Relaxed structures from a DFT study of these cases:
- HfCl4 adsorbed on a full inhibitor layer of methanesulfonic acid (bound by MeSO3H → CH3SO3* + ½ H2; 6.1 per nm²) on bare W(110)
- the reaction HfCl4 → HfCl3* + Cl* at a full inhibitor layer of methanesulfonic acid (bound by MeSO3H → CH3SO3* + ½ H2; 6.1 per nm²) on bare W(110)
- the reaction [CH3O3S]* + HfCl4 → Cl* + [CH3O3S]HfCl3* at a full inhibitor layer of methanesulfonic acid (bound by MeSO3H → CH3SO3* + ½ H2; 6.1 per nm²) on bare W(110)
- HfCl4 adsorbed on a full inhibitor layer of methanesulfonic acid (bound by MeSO3H → CH3SO3* + ½ H2; 6.1 per nm²), less one molecule per cell, on bare W(110)
- the reaction HfCl4 → HfCl3* + Cl* at a full inhibitor layer of methanesulfonic acid (bound by MeSO3H → CH3SO3* + ½ H2; 6.1 per nm²), less one molecule per cell, on bare W(110)
- the reaction [CH3O3S]* + HfCl4 → Cl* + [CH3O3S]HfCl3* at a full inhibitor layer of methanesulfonic acid (bound by MeSO3H → CH3SO3* + ½ H2; 6.1 per nm²), less one molecule per cell, on bare W(110)

They can include metastable forms and reference structures, such as a clean host or a free molecule. Learned potentials proposed many of the starting structures, and made any amorphous part.

A slab (C9Cl4H27HfO27S9W84), relaxed in r2SCAN+rVV10 with the first 42 atoms held:
161
Lattice="12.9382 0 0 -5.9863 11.47 0 0 0 30" pbc="T T F"
W 3.862 0.273 6
W 11.586 0.819 6
W 6.373 1.365 6
W 1.159 1.912 6
W 8.883 2.458 6
W 3.669 3.004 6
W -1.545 3.55 6
W 6.179 4.096 6
W 0.965 4.643 6
W 8.69 5.189 6
W 3.476 5.735 6
W -1.738 6.281 6
W 5.986 6.827 6
W 0.772 7.374 6
W 8.497 7.92 6
W 3.283 8.466 6
W -1.931 9.012 6
W 5.793 9.558 6
W 0.579 10.104 6
W -4.635 10.651 6
W 3.09 11.197 6
W 0 0 8.235
W 7.724 0.546 8.235
W 2.51 1.092 8.235
W 10.235 1.639 8.235
W 5.021 2.185 8.235
W -0.193 2.731 8.235
W 7.531 3.277 8.235
W 2.317 3.823 8.235
W 10.042 4.37 8.235
W 4.828 4.916 8.235
W -0.386 5.462 8.235
W 7.338 6.008 8.235
W 2.124 6.554 8.235
W -3.09 7.101 8.235
W 4.635 7.647 8.235
W -0.579 8.193 8.235
W 7.145 8.739 8.235
W 1.931 9.285 8.235
W -3.283 9.832 8.235
W 4.441 10.378 8.235
W -0.772 10.924 8.235
W 6.367 1.354 10.448
W 3.656 2.989 10.436
W 6.18 4.092 10.436
W 3.857 0.269 10.479
W 11.591 0.817 10.473
W 1.159 1.91 10.47
W 8.877 2.455 10.45
W -1.546 3.563 10.474
W 0.949 4.651 10.476
W 8.708 5.199 10.472
W 3.463 5.737 10.451
W -1.727 6.299 10.49
W 5.989 6.827 10.459
W 0.764 7.385 10.504
W 8.511 7.924 10.472
W 3.277 8.462 10.47
W -1.92 9.015 10.502
W 5.789 9.559 10.453
W 0.573 10.089 10.486
W -4.623 10.663 10.471
W 3.097 11.178 10.45
W 7.737 0.549 12.594
W 10.258 1.579 12.612
W 5.056 2.196 12.595
W 7.555 3.273 12.59
W 2.283 3.812 12.612
W 10.034 4.406 12.649
W 4.804 4.874 12.581
W 7.3 6.016 12.618
W 4.665 7.612 12.647
W 7.153 8.747 12.614
W -0.003 0.015 12.657
W -0.211 2.749 12.656
W -0.395 5.449 12.719
W 2.152 6.579 12.653
W -3.129 7.115 12.704
W 1.945 9.282 12.72
W -3.266 9.887 12.677
W 4.449 10.316 12.671
W -0.787 10.93 12.692
W 2.518 1.11 12.772
W -0.583 8.23 12.804
O 7.58 0.81 14.677
O 10.479 1.362 14.728
O 5.624 2.295 14.684
Cl 8.79 3.743 14.729
O 2.12 3.914 14.697
O 4.815 4.882 14.734
O 7.296 8.695 14.72
O 12.668 0.172 14.845
O -0.399 2.609 14.841
O 4.892 7.322 14.834
O 4.423 10.063 14.83
O -0.659 11.365 14.842
O 2.612 1.151 14.852
O 6.987 6.018 14.851
O 2.217 6.342 14.882
O -3.554 7.334 14.883
O -0.53 8.346 14.948
O 2.095 9.438 14.87
O -3.472 9.768 14.889
O 0.049 5.257 14.973
S 6.208 1.026 15.195
S 11.87 1.356 15.248
S 5.559 6.059 15.213
S 1.489 5.115 15.287
S -4.259 8.58 15.26
S 3.228 9.922 15.709
S 2.666 1.524 16.314
H -2.057 4.746 16.382
H 3.425 7.679 16.441
S -0.579 8.647 16.417
O 2.978 11.072 16.529
O 3.717 2.482 16.588
H 9.236 5.348 16.735
O 1.365 1.903 16.818
H 1.332 7.426 16.769
O 0.079 9.864 16.814
H -2.003 11.062 16.765
C 6.427 1.255 16.91
H -2.312 6.462 16.86
O -1.925 8.49 16.933
C 3.553 8.652 16.896
C 11.622 1.294 16.984
H 7.154 2.066 16.972
H 2.63 4.158 17.03
C 1.761 4.815 17.006
C -2.648 5.43 16.992
C 5.5 5.905 16.959
H -0.133 6.434 17.032
C 8.294 8.507 16.983
H 10.739 0.673 17.126
H 7.906 7.502 17.134
H 7.506 9.24 17.146
H -3.734 10.845 17.108
C 3.093 0.052 17.178
H 6.043 4.994 17.208
C 0.341 7.392 17.199
H 4.575 8.797 17.242
H 6.832 0.337 17.319
H 5.475 1.554 17.335
H 11.43 2.313 17.318
H 4.46 5.794 17.258
H 0.901 4.28 17.401
H 5.944 6.775 17.433
H -0.419 0.916 17.457
H 1.927 5.738 17.543
H -3.771 8.674 17.599
H 2.851 8.832 17.707
H 3.249 0.356 18.213
H 0.358 7.63 18.261
S -2.425 5.031 18.67
O 9.567 3.89 19.015
O -1.054 4.782 18.961
O -3.073 6.142 19.473
Cl 6.564 3.486 19.672
Cl 6.964 6.967 20.142
Hf 8.235 5.003 20.273
Cl 8.782 4.603 22.467

A slab (C8Cl4H24HfO24S8W84), relaxed in r2SCAN+rVV10 with the first 42 atoms held:
153
Lattice="12.9382 0 0 -5.9863 11.47 0 0 0 27.5" pbc="T T F"
W 3.862 0.273 6
W 11.586 0.819 6
W 6.373 1.365 6
W 1.159 1.912 6
W 8.883 2.458 6
W 3.669 3.004 6
W -1.545 3.55 6
W 6.179 4.096 6
W 0.965 4.643 6
W 8.69 5.189 6
W 3.476 5.735 6
W -1.738 6.281 6
W 5.986 6.827 6
W 0.772 7.374 6
W 8.497 7.92 6
W 3.283 8.466 6
W -1.931 9.012 6
W 5.793 9.558 6
W 0.579 10.104 6
W -4.635 10.651 6
W 3.09 11.197 6
W 0 0 8.235
W 7.724 0.546 8.235
W 2.51 1.092 8.235
W 10.235 1.639 8.235
W 5.021 2.185 8.235
W -0.193 2.731 8.235
W 7.531 3.277 8.235
W 2.317 3.823 8.235
W 10.042 4.37 8.235
W 4.828 4.916 8.235
W -0.386 5.462 8.235
W 7.338 6.008 8.235
W 2.124 6.554 8.235
W -3.09 7.101 8.235
W 4.635 7.647 8.235
W -0.579 8.193 8.235
W 7.145 8.739 8.235
W 1.931 9.285 8.235
W -3.283 9.832 8.235
W 4.441 10.378 8.235
W -0.772 10.924 8.235
W 3.667 2.996 10.449
W 5.776 9.544 10.445
W 3.851 0.276 10.461
W 11.578 0.813 10.459
W 6.368 1.361 10.474
W 1.162 1.93 10.464
W 8.889 2.451 10.482
W -1.539 3.557 10.476
W 6.185 4.084 10.454
W 0.963 4.651 10.477
W 8.705 5.193 10.462
W 3.479 5.737 10.453
W -1.725 6.294 10.475
W 5.992 6.826 10.467
W 0.769 7.388 10.487
W 8.503 7.917 10.468
W 3.282 8.476 10.477
W -1.929 9.01 10.482
W 0.575 10.092 10.482
W -4.641 10.652 10.452
W 3.09 11.19 10.479
W 6.916 11.454 12.533
W 7.566 3.281 12.645
W 2.317 3.832 12.636
W 4.823 4.858 12.614
W 7.336 5.994 12.631
W 2.179 6.596 12.631
W 4.69 7.619 12.65
W 7.152 8.746 12.636
W -0.824 10.893 12.643
W 7.672 0.561 12.651
W 2.457 1.115 12.671
W 10.21 1.635 12.678
W 5.017 2.181 12.659
W -0.187 2.694 12.665
W 10.091 4.424 12.656
W -0.336 5.446 12.682
W -3.118 7.123 12.669
W 1.937 9.298 12.721
W -3.304 9.881 12.651
W 4.455 10.371 12.716
W -0.585 8.191 12.783
O 7.313 0.706 14.782
O 9.971 1.874 14.83
O 5.203 1.999 14.835
O 2.213 4.043 14.796
O 4.879 4.894 14.801
O 7.073 5.987 14.836
O 2.203 6.48 14.794
O -3.462 7.347 14.829
O 4.98 7.331 14.839
O 7.352 8.66 14.801
O -0.812 11.028 14.775
O 2.14 1.191 14.883
O 0.016 2.496 14.902
O 7.876 3.247 14.861
O 10.063 4.318 14.864
O 0.067 5.294 14.857
O -0.627 8.116 14.887
O 2.074 9.537 14.861
O -3.441 9.792 14.86
O 4.406 10.168 14.857
H 6.735 11.039 14.959
S 5.906 0.753 15.232
S 1.496 5.262 15.24
S 5.65 6.074 15.227
S -4.172 8.576 15.25
S 9.295 3.121 15.263
S 0.908 1.554 15.597
S 3.198 9.988 15.729
C -0.046 0.119 15.895
H 11.93 0.439 16.296
H 3.368 7.733 16.368
S -0.63 8.211 16.391
H -2.412 6.639 16.533
H -5.48 10.973 16.597
O 2.944 11.128 16.565
H -0.86 5.862 16.754
O 1.256 2.072 16.943
O 0.716 8.167 16.925
C 3.544 8.679 16.861
O -1.426 9.319 16.867
C 5.918 0.695 16.974
C 9.317 3.033 17.011
C 1.588 5.259 16.979
C 5.66 6.014 16.983
C -1.438 6.742 16.995
C -4.288 8.47 17
H 2.594 4.935 17.235
H 8.461 7.424 17.233
H 4.582 8.8 17.166
H 4.887 0.573 17.296
H 6.338 1.631 17.339
H 8.875 2.075 17.286
H 10.358 3.075 17.33
H 6.151 5.085 17.266
H 4.634 6.019 17.341
H 1.369 6.273 17.316
H 7.822 9.092 17.326
H 0.536 11.307 17.261
H 8.756 3.876 17.409
H 0.859 4.544 17.354
H 6.2 6.88 17.36
H -3.342 8.81 17.418
H 2.861 8.82 17.692
H -1.511 6.879 18.074
Cl 3.723 3.028 18.56
Cl -4.374 11.192 19.027
Hf 1.629 2.058 19.076
Cl -0.461 3.179 19.17
Cl 1.952 2.223 21.384

A slab (C8Cl4H24HfO24S8W84), relaxed in r2SCAN+rVV10 with the first 42 atoms held:
153
Lattice="12.9382 0 0 -5.9863 11.47 0 0 0 27.5" pbc="T T F"
W 3.862 0.273 6
W 11.586 0.819 6
W 6.373 1.365 6
W 1.159 1.912 6
W 8.883 2.458 6
W 3.669 3.004 6
W -1.545 3.55 6
W 6.179 4.096 6
W 0.965 4.643 6
W 8.69 5.189 6
W 3.476 5.735 6
W -1.738 6.281 6
W 5.986 6.827 6
W 0.772 7.374 6
W 8.497 7.92 6
W 3.283 8.466 6
W -1.931 9.012 6
W 5.793 9.558 6
W 0.579 10.104 6
W -4.635 10.651 6
W 3.09 11.197 6
W 0 0 8.235
W 7.724 0.546 8.235
W 2.51 1.092 8.235
W 10.235 1.639 8.235
W 5.021 2.185 8.235
W -0.193 2.731 8.235
W 7.531 3.277 8.235
W 2.317 3.823 8.235
W 10.042 4.37 8.235
W 4.828 4.916 8.235
W -0.386 5.462 8.235
W 7.338 6.008 8.235
W 2.124 6.554 8.235
W -3.09 7.101 8.235
W 4.635 7.647 8.235
W -0.579 8.193 8.235
W 7.145 8.739 8.235
W 1.931 9.285 8.235
W -3.283 9.832 8.235
W 4.441 10.378 8.235
W -0.772 10.924 8.235
W 3.666 2.996 10.449
W 5.776 9.544 10.445
W 3.851 0.276 10.461
W 11.577 0.813 10.459
W 6.367 1.361 10.474
W 1.161 1.93 10.464
W 8.889 2.452 10.482
W -1.539 3.557 10.476
W 6.186 4.084 10.454
W 0.963 4.651 10.477
W 8.705 5.193 10.462
W 3.48 5.737 10.453
W -1.725 6.294 10.476
W 5.992 6.826 10.467
W 0.769 7.388 10.487
W 8.503 7.917 10.468
W 3.282 8.476 10.478
W -1.929 9.01 10.482
W 0.575 10.092 10.482
W -4.641 10.652 10.452
W 3.09 11.19 10.479
W 6.915 11.453 12.534
W 7.566 3.282 12.644
W 2.316 3.831 12.636
W 4.823 4.858 12.614
W 7.336 5.993 12.631
W 2.18 6.595 12.63
W 7.152 8.745 12.636
W -0.823 10.893 12.643
W 7.672 0.562 12.651
W 2.457 1.115 12.672
W 10.211 1.634 12.678
W 5.017 2.181 12.66
W -0.187 2.694 12.664
W 10.092 4.425 12.657
W -0.337 5.445 12.684
W -3.118 7.122 12.671
W 4.69 7.62 12.651
W 1.937 9.298 12.721
W -3.304 9.882 12.651
W 4.454 10.37 12.715
W -0.584 8.191 12.783
O 7.312 0.706 14.782
O 9.971 1.873 14.83
O 5.202 1.999 14.834
O 2.215 4.042 14.795
O 4.879 4.894 14.801
O 7.073 5.986 14.837
O 2.206 6.48 14.793
O -3.461 7.348 14.83
O 4.981 7.332 14.839
O 7.354 8.66 14.802
O -0.813 11.029 14.776
O 2.139 1.195 14.887
O 0.015 2.499 14.9
O 7.875 3.247 14.859
O 10.063 4.318 14.864
O 0.07 5.295 14.86
O -0.626 8.116 14.888
O 2.073 9.536 14.861
O -3.44 9.794 14.86
O 4.405 10.168 14.857
H 6.746 11.031 14.94
S 5.906 0.753 15.232
S 1.5 5.262 15.24
S 5.651 6.073 15.227
S 9.294 3.121 15.262
S -4.171 8.577 15.25
S 0.902 1.553 15.595
S 3.198 9.988 15.73
C -0.055 0.116 15.877
H 11.913 0.434 16.259
H 3.372 7.734 16.367
S -0.627 8.21 16.393
H -2.408 6.636 16.53
H -5.501 10.972 16.591
O 2.943 11.128 16.566
H -0.855 5.861 16.76
O 1.238 2.063 16.947
O 0.718 8.165 16.926
C 3.544 8.68 16.861
O -1.423 9.318 16.869
C 5.918 0.697 16.974
C 9.313 3.032 17.011
C 1.596 5.257 16.979
C 5.659 6.012 16.983
C -1.436 6.741 16.997
C -4.286 8.475 17
H 2.601 4.927 17.232
H 8.46 7.43 17.236
H 4.581 8.803 17.168
H 4.885 0.592 17.297
H 6.353 1.626 17.337
H 8.876 2.072 17.284
H 10.353 3.08 17.332
H 6.145 5.08 17.265
H 4.632 6.022 17.34
H 1.382 6.271 17.318
H 7.827 9.101 17.325
H 0.522 11.3 17.262
H 8.746 3.872 17.407
H 0.865 4.546 17.354
H 6.203 6.874 17.362
H -3.339 8.813 17.418
H 2.859 8.819 17.691
H -1.514 6.881 18.075
Cl 3.697 2.995 18.579
Hf 1.587 2.057 19.084
Cl -4.474 11.191 19.055
Cl -0.48 3.218 19.158
Cl 1.899 2.229 21.393

A slab (C8Cl4H24HfO24S8W84), relaxed in r2SCAN+rVV10 with the first 42 atoms held:
153
Lattice="12.9382 0 0 -5.9863 11.47 0 0 0 27.5" pbc="T T F"
W 3.862 0.273 6
W 11.586 0.819 6
W 6.373 1.365 6
W 1.159 1.912 6
W 8.883 2.458 6
W 3.669 3.004 6
W -1.545 3.55 6
W 6.179 4.096 6
W 0.965 4.643 6
W 8.69 5.189 6
W 3.476 5.735 6
W -1.738 6.281 6
W 5.986 6.827 6
W 0.772 7.374 6
W 8.497 7.92 6
W 3.283 8.466 6
W -1.931 9.012 6
W 5.793 9.558 6
W 0.579 10.104 6
W -4.635 10.651 6
W 3.09 11.197 6
W 0 0 8.235
W 7.724 0.546 8.235
W 2.51 1.092 8.235
W 10.235 1.639 8.235
W 5.021 2.185 8.235
W -0.193 2.731 8.235
W 7.531 3.277 8.235
W 2.317 3.823 8.235
W 10.042 4.37 8.235
W 4.828 4.916 8.235
W -0.386 5.462 8.235
W 7.338 6.008 8.235
W 2.124 6.554 8.235
W -3.09 7.101 8.235
W 4.635 7.647 8.235
W -0.579 8.193 8.235
W 7.145 8.739 8.235
W 1.931 9.285 8.235
W -3.283 9.832 8.235
W 4.441 10.378 8.235
W -0.772 10.924 8.235
W 3.67 2.994 10.45
W 3.865 0.261 10.48
W 11.588 0.819 10.471
W 6.377 1.369 10.47
W 1.154 1.904 10.465
W 8.879 2.451 10.46
W -1.537 3.557 10.45
W 6.186 4.093 10.468
W 0.963 4.64 10.478
W 8.685 5.181 10.464
W 3.472 5.737 10.463
W -1.734 6.296 10.47
W 5.985 6.834 10.475
W 0.769 7.379 10.481
W 8.491 7.933 10.47
W 3.282 8.472 10.463
W -1.922 9.017 10.48
W 5.798 9.566 10.474
W 0.578 10.097 10.476
W -4.633 10.649 10.482
W 3.086 11.19 10.468
W 2.55 1.049 12.641
W 10.225 1.681 12.575
W 5.054 2.219 12.639
W 2.308 3.787 12.632
W 10.019 4.337 12.588
W 4.786 4.887 12.63
W 7.274 6.048 12.633
W -3.065 7.106 12.596
W 4.633 7.677 12.647
W 0.002 0.01 12.709
W 7.753 0.568 12.651
W -0.218 2.705 12.668
W 7.539 3.3 12.728
W -0.322 5.441 12.653
W 2.153 6.577 12.658
W -0.568 8.187 12.745
W 7.144 8.78 12.68
W 1.91 9.259 12.655
W -3.28 9.768 12.691
W 4.432 10.421 12.663
W -0.776 10.907 12.664
Cl -2.823 5.689 14.598
O 2.873 0.857 14.78
O 4.966 2.119 14.846
O -0.4 2.577 14.831
O 2.143 3.919 14.771
O 4.789 5.032 14.823
O 0.008 5.226 14.822
O 6.919 6.208 14.804
O 4.784 7.489 14.797
O -0.93 11.152 14.842
O 0.143 0.217 14.871
O 7.992 0.396 14.861
O 7.466 3.533 14.867
O 2.149 6.357 14.912
O -3.367 9.401 14.917
O 1.992 9.411 14.898
O 4.145 10.576 14.873
O -0.579 8.148 14.963
O 7.205 8.896 14.969
S 4.277 0.875 15.242
S 5.505 6.261 15.217
S 1.415 5.118 15.254
S 2.719 10.633 15.269
S -0.015 1.444 15.705
S -4.49 8.945 15.745
O 9.553 2.795 15.914
H 10.72 0.919 16.141
S 8.296 3.461 16.088
O 8.707 7.642 16.42
S -0.856 8.18 16.403
O 1.099 1.721 16.577
O 8.411 4.802 16.72
H 1.42 7.531 16.673
C 11.578 1.118 16.765
H 7.145 1.582 16.785
O -1.583 6.929 16.791
H -4.579 11.051 16.794
O -1.488 9.364 16.908
C 4.165 0.88 16.988
C 1.353 4.884 16.993
C 5.472 6.334 16.959
C 2.746 10.729 17.028
H 1.195 3.816 17.135
C -4.652 10.02 17.12
C 7.296 2.564 17.225
H 9.289 0.15 17.304
H 3.561 1.744 17.259
H 6.347 3.085 17.33
H 4.427 6.385 17.258
H 6.008 7.228 17.267
C 0.678 8.048 17.273
H -2.292 11.42 17.288
H 11.857 0.252 17.363
H 5.167 0.932 17.403
H 11.413 1.999 17.382
H 2.306 5.191 17.421
H 0.516 5.444 17.398
H 5.973 5.462 17.368
H 3.226 9.834 17.418
H 1.72 10.817 17.377
H 0.994 9.062 17.464
H 7.324 9.805 17.584
Hf 9.597 6.268 17.817
H -3.845 9.75 17.802
H 7.824 2.522 18.177
H 0.46 7.554 18.218
Cl -1.997 4.446 18.55
Cl 7.717 6.009 19.316
Cl -2.636 7.893 19.433

A slab (C8Cl4H24HfO24S8W84), relaxed in r2SCAN+rVV10 with the first 42 atoms held:
153
Lattice="12.9382 0 0 -5.9863 11.47 0 0 0 27.5" pbc="T T F"
W 3.862 0.273 6
W 11.586 0.819 6
W 6.373 1.365 6
W 1.159 1.912 6
W 8.883 2.458 6
W 3.669 3.004 6
W -1.545 3.55 6
W 6.179 4.096 6
W 0.965 4.643 6
W 8.69 5.189 6
W 3.476 5.735 6
W -1.738 6.281 6
W 5.986 6.827 6
W 0.772 7.374 6
W 8.497 7.92 6
W 3.283 8.466 6
W -1.931 9.012 6
W 5.793 9.558 6
W 0.579 10.104 6
W -4.635 10.651 6
W 3.09 11.197 6
W 0 0 8.235
W 7.724 0.546 8.235
W 2.51 1.092 8.235
W 10.235 1.639 8.235
W 5.021 2.185 8.235
W -0.193 2.731 8.235
W 7.531 3.277 8.235
W 2.317 3.823 8.235
W 10.042 4.37 8.235
W 4.828 4.916 8.235
W -0.386 5.462 8.235
W 7.338 6.008 8.235
W 2.124 6.554 8.235
W -3.09 7.101 8.235
W 4.635 7.647 8.235
W -0.579 8.193 8.235
W 7.145 8.739 8.235
W 1.931 9.285 8.235
W -3.283 9.832 8.235
W 4.441 10.378 8.235
W -0.772 10.924 8.235
W 11.583 0.822 10.447
W 3.665 2.987 10.449
W 3.86 0.272 10.47
W 6.377 1.352 10.476
W 1.163 1.922 10.459
W 8.875 2.458 10.462
W -1.544 3.57 10.466
W 6.186 4.087 10.457
W 0.966 4.658 10.461
W 8.701 5.198 10.474
W 3.476 5.735 10.461
W -1.737 6.297 10.488
W 5.987 6.829 10.475
W 0.766 7.381 10.495
W 8.497 7.924 10.484
W 3.27 8.455 10.469
W -1.924 9.009 10.48
W 5.778 9.55 10.453
W 0.581 10.085 10.495
W -4.632 10.66 10.463
W 3.09 11.181 10.454
W 12.895 0.016 12.58
W 10.235 1.592 12.576
W 5.048 2.164 12.644
W -0.19 2.763 12.577
W 7.556 3.295 12.636
W 2.284 3.8 12.632
W 4.812 4.856 12.606
W 7.308 6.016 12.643
W -3.277 9.882 12.639
W 4.431 10.344 12.594
W 7.746 0.566 12.677
W 10.057 4.388 12.671
W -0.367 5.431 12.688
W 2.159 6.565 12.654
W -3.139 7.12 12.694
W 4.663 7.644 12.674
W 7.128 8.781 12.665
W 1.966 9.28 12.709
W -0.785 10.876 12.655
W 2.506 1.107 12.76
W -0.579 8.178 12.792
Cl 11.912 1.475 14.539
O 2.069 3.899 14.749
O 7.393 0.692 14.796
O 2.488 1.169 14.805
O 5.299 2.005 14.761
O 4.832 4.908 14.779
O 7.358 8.763 14.823
O -3.382 9.814 14.777
O -0.731 11.037 14.797
O 7.654 3.432 14.883
O 10.007 4.133 14.905
O -0.008 5.214 14.882
O 6.998 6.06 14.87
O 2.169 6.331 14.852
O -3.508 7.391 14.926
O 4.894 7.358 14.859
O -0.631 8.108 14.864
O 2.173 9.533 14.995
S 5.974 0.773 15.244
S 5.568 6.097 15.237
S 1.421 5.126 15.265
S -4.164 8.672 15.272
S 8.91 3.482 15.626
O 4.21 10.738 15.734
H -1.776 6.014 16.039
O 9.277 2.113 16.082
S 3.001 9.931 16.112
S 2.645 1.238 16.316
H 3.183 7.639 16.415
S -0.577 8.076 16.374
H 0.526 2.207 16.507
H 0.465 0.429 16.592
O 3.301 2.461 16.728
O 3.207 0.025 16.843
H 8.365 5.416 16.751
O 0.777 7.843 16.831
C 1.005 1.321 16.905
C -1.533 6.645 16.886
C 5.974 0.876 16.984
C 1.519 4.962 17.006
C 5.514 5.978 16.991
C 3.482 8.493 17.01
C -4.251 8.82 17.015
O -1.216 9.23 16.95
C 8.653 4.42 17.081
O 2.359 10.812 17.134
H 2.476 4.483 17.208
H 5.908 4.998 17.246
H 4.554 8.559 17.16
H -4.95 9.626 17.23
H 6.894 1.371 17.273
H 5.099 1.454 17.264
H 0.714 4.294 17.314
H 4.475 6.046 17.302
H 1.401 5.952 17.439
H 6.104 6.779 17.433
H -2.434 7.008 17.367
H 8.32 7.876 17.416
H -3.251 9.076 17.368
H -0.062 11.333 17.377
Hf 10.018 0.764 17.503
H 9.595 4.424 17.627
H -0.932 6.1 17.61
H 7.882 3.93 17.674
H 1.059 1.367 17.991
H 2.941 8.526 17.951
Cl 11.408 2.641 18.112
Cl 5.514 10.718 18.581
Cl 8.581 1.307 19.28

A slab (C8Cl4H24HfO24S8W84), relaxed in r2SCAN+rVV10 with the first 42 atoms held:
153
Lattice="12.9382 0 0 -5.9863 11.47 0 0 0 27.5" pbc="T T F"
W 3.862 0.273 6
W 11.586 0.819 6
W 6.373 1.365 6
W 1.159 1.912 6
W 8.883 2.458 6
W 3.669 3.004 6
W -1.545 3.55 6
W 6.179 4.096 6
W 0.965 4.643 6
W 8.69 5.189 6
W 3.476 5.735 6
W -1.738 6.281 6
W 5.986 6.827 6
W 0.772 7.374 6
W 8.497 7.92 6
W 3.283 8.466 6
W -1.931 9.012 6
W 5.793 9.558 6
W 0.579 10.104 6
W -4.635 10.651 6
W 3.09 11.197 6
W 0 0 8.235
W 7.724 0.546 8.235
W 2.51 1.092 8.235
W 10.235 1.639 8.235
W 5.021 2.185 8.235
W -0.193 2.731 8.235
W 7.531 3.277 8.235
W 2.317 3.823 8.235
W 10.042 4.37 8.235
W 4.828 4.916 8.235
W -0.386 5.462 8.235
W 7.338 6.008 8.235
W 2.124 6.554 8.235
W -3.09 7.101 8.235
W 4.635 7.647 8.235
W -0.579 8.193 8.235
W 7.145 8.739 8.235
W 1.931 9.285 8.235
W -3.283 9.832 8.235
W 4.441 10.378 8.235
W -0.772 10.924 8.235
W 3.098 11.193 10.449
W 3.861 0.274 10.472
W 11.58 0.81 10.463
W 6.378 1.357 10.48
W 1.166 1.919 10.461
W 8.873 2.46 10.468
W 3.669 2.986 10.454
W -1.543 3.569 10.461
W 6.19 4.085 10.465
W 0.97 4.657 10.457
W 8.698 5.201 10.477
W 3.478 5.732 10.459
W -1.74 6.296 10.487
W 5.986 6.833 10.483
W 0.756 7.366 10.468
W 8.495 7.924 10.488
W 3.276 8.464 10.469
W -1.931 9.008 10.477
W 5.777 9.551 10.47
W 0.578 10.089 10.476
W -4.635 10.659 10.468
W 12.894 0.007 12.589
W 10.23 1.598 12.576
W -0.181 2.771 12.567
W 2.287 3.796 12.633
W 4.812 4.851 12.606
W 2.156 6.571 12.638
W 1.93 9.268 12.58
W -3.276 9.883 12.637
W -0.776 10.875 12.648
W 7.76 0.55 12.679
W 5.066 2.163 12.662
W 7.574 3.292 12.654
W 10.066 4.394 12.673
W -0.362 5.435 12.681
W 7.301 6.021 12.652
W -3.139 7.119 12.697
W 4.654 7.652 12.689
W 7.13 8.783 12.679
W 4.392 10.337 12.69
W 2.513 1.112 12.767
W -0.575 8.179 12.777
Cl 11.928 1.508 14.491
O 7.458 0.615 14.809
O 2.477 1.197 14.824
O 5.387 1.981 14.789
O 2.091 3.93 14.759
O 4.802 4.9 14.772
O 2.182 6.366 14.807
O -3.349 9.82 14.778
O -0.711 11.026 14.767
O 10.102 4.178 14.872
O 0.01 5.23 14.879
O 6.959 6.059 14.877
O -3.482 7.391 14.939
O 4.852 7.352 14.881
O -0.63 8.161 14.864
O 7.385 8.77 14.869
O 7.776 3.415 14.957
O 4.136 10.43 15.071
S 6.037 0.727 15.244
S 1.446 5.168 15.247
S 5.53 6.088 15.245
S -4.126 8.682 15.286
S 9.017 3.629 15.697
S 2.623 1.35 16.331
S -0.359 8.287 16.346
O 9.45 2.389 16.39
H 0.573 2.528 16.413
H 8.513 5.74 16.476
S 4.158 10.62 16.496
H -0.904 5.958 16.604
O 1.062 8.189 16.62
H 0.382 0.788 16.725
O 3.432 2.491 16.689
O 3.008 0.096 16.93
C 0.997 1.663 16.911
H 3.489 8.466 16.945
H 5.277 8.655 16.883
O -1.027 9.422 16.929
O 11.24 0.048 16.982
C 6.038 0.728 16.975
C 8.75 4.802 16.97
C 1.584 5.098 16.995
C 5.455 5.942 16.998
H -2.244 7.044 16.953
C -4.145 8.836 17.031
C -1.179 6.889 17.081
O 2.947 11.243 17.111
H 2.522 4.578 17.194
H 5.685 4.904 17.233
H 5.01 0.592 17.3
H 6.445 1.686 17.287
H 4.437 6.175 17.304
H -3.125 9.06 17.345
C 4.345 9.066 17.261
H -4.787 9.683 17.266
H 0.672 11.366 17.293
H 0.754 4.516 17.392
H 1.559 6.124 17.358
H 9.679 4.861 17.536
H 6.164 6.624 17.462
H 8.408 7.91 17.458
H 7.948 4.442 17.611
H 1.091 1.836 17.981
H -0.916 6.904 18.138
Hf 9.962 1.378 18.228
H 4.361 9.228 18.338
Cl -1.419 3.123 18.613
Cl 8.041 2.247 19.284
Cl 4.571 11.46 20.043
